Relaxed structures: F-43m InSb(110) on P63mc CdS(11-20)

3 cells of InSb(110) on 2 of CdS(11-20), with [001] along [0001]; the film is strained by +3.8% and +3.6% in the plane and −2.4% along its normal. The learned potential PET-MAD placed the film on the substrate, for up to three pairs of terminations. DFT then relaxed up to 6 Å on each side of the interface, with the rest of the substrate held and the rest of the film rigid, and the same atoms of each slab alone.

The strained slab of F-43m InSb(110) alone (30 In and 30 Sb atoms), relaxed in r2SCAN+rVV10:
60
Lattice="6.7608 0 0 0 14.3734 0 0 0 34.56" pbc="T T F"
Sb 0.788 2.38 6.958
Sb 0.789 7.17 6.959
Sb 0.789 11.963 6.956
In 2.109 4.777 7.757
In 2.11 9.569 7.756
In 2.109 14.361 7.754
In 5.993 2.386 9.353
Sb 4.381 4.779 9.419
In 5.993 7.176 9.352
Sb 4.381 9.572 9.42
In 5.994 11.967 9.351
Sb 4.381 14.362 9.418
Sb 0.947 2.387 11.649
In 2.577 4.782 11.648
Sb 0.947 7.178 11.649
In 2.577 9.573 11.648
Sb 0.947 11.969 11.649
In 2.577 14.364 11.648
In 5.958 2.386 13.9
Sb 4.327 4.782 13.901
In 5.958 7.178 13.9
Sb 4.327 9.573 13.901
In 5.958 11.969 13.9
Sb 4.327 14.364 13.901
Sb 0.947 2.387 16.153
In 2.577 4.782 16.152
Sb 0.947 7.178 16.153
In 2.577 9.573 16.152
Sb 0.947 11.969 16.153
In 2.577 14.364 16.152
In 5.958 2.386 18.405
Sb 4.327 4.782 18.405
In 5.958 7.178 18.405
Sb 4.327 9.573 18.405
In 5.958 11.969 18.405
Sb 4.327 14.364 18.405
Sb 0.947 2.387 20.657
In 2.577 4.782 20.657
Sb 0.947 7.178 20.657
In 2.577 9.573 20.657
Sb 0.947 11.969 20.657
In 2.577 14.364 20.657
In 5.958 2.386 22.909
Sb 4.327 4.782 22.909
In 5.958 7.178 22.909
Sb 4.327 9.573 22.909
In 5.958 11.969 22.909
Sb 4.327 14.364 22.909
Sb 0.998 2.392 25.143
Sb 0.998 7.183 25.143
Sb 0.998 11.974 25.143
In 2.611 4.787 25.204
In 2.611 9.578 25.204
In 2.611 14.369 25.204
In 5.492 2.394 26.813
In 5.492 7.185 26.813
In 5.492 11.976 26.813
Sb 4.167 4.79 27.604
Sb 4.167 9.581 27.604
Sb 4.167 14.372 27.604
